Relaxed crystal structures

IrGeAs3 (P21), relaxed in r2SCAN:
{"group": "P2_1", "cell": {"a": 5.077, "b": 5.106, "c": 7.447, "beta": 79.47}, "sites": [["Ir", "2a", -0.0011, 0, 0.7529], ["As", "2a", 0.2058, 0.1868, 1.0033], ["As", "2a", 0.7929, 0.8145, 0.4977], ["Ge", "2a", 0.3608, 0.6743, 0.6609], ["As", "2a", 0.6225, 0.346, 0.8272]]}

Nb3Ir3As4 (R3m), relaxed in r2SCAN:
{"group": "R3m", "cell": {"a": 8.145, "c": 10.097}, "sites": [["Nb", "9b", 0.1459, 0.8541, 0.3333], ["Ir", "9b", 0.1613, 0.8387, 0.5879], ["As", "9b", 0.8366, 0.1634, 0.1736], ["As", "3a", 0, 0, 0.5131]]}

IrSiAs3 (P21), relaxed in r2SCAN:
{"group": "P2_1", "cell": {"a": 5.009, "b": 5.046, "c": 7.443, "beta": 79.55}, "sites": [["Ir", "2a", 0.0084, 0, 0.75], ["As", "2a", 0.2049, 0.1942, 0.0035], ["As", "2a", 0.7839, 0.8244, 0.4978], ["Si", "2a", 0.3573, 0.6848, 0.6596], ["As", "2a", 0.6139, 0.3645, 0.8227]]}

LiIrAs2 (Pnnm), relaxed in r2SCAN:
{"group": "Pnnm", "cell": {"a": 5.017, "b": 6.078, "c": 4.011}, "sites": [["Ir", "2a", 0, 0, 0], ["Li", "2d", 0, 0.5, 0.5], ["As", "4g", 0.2234, 0.3731, 0]]}
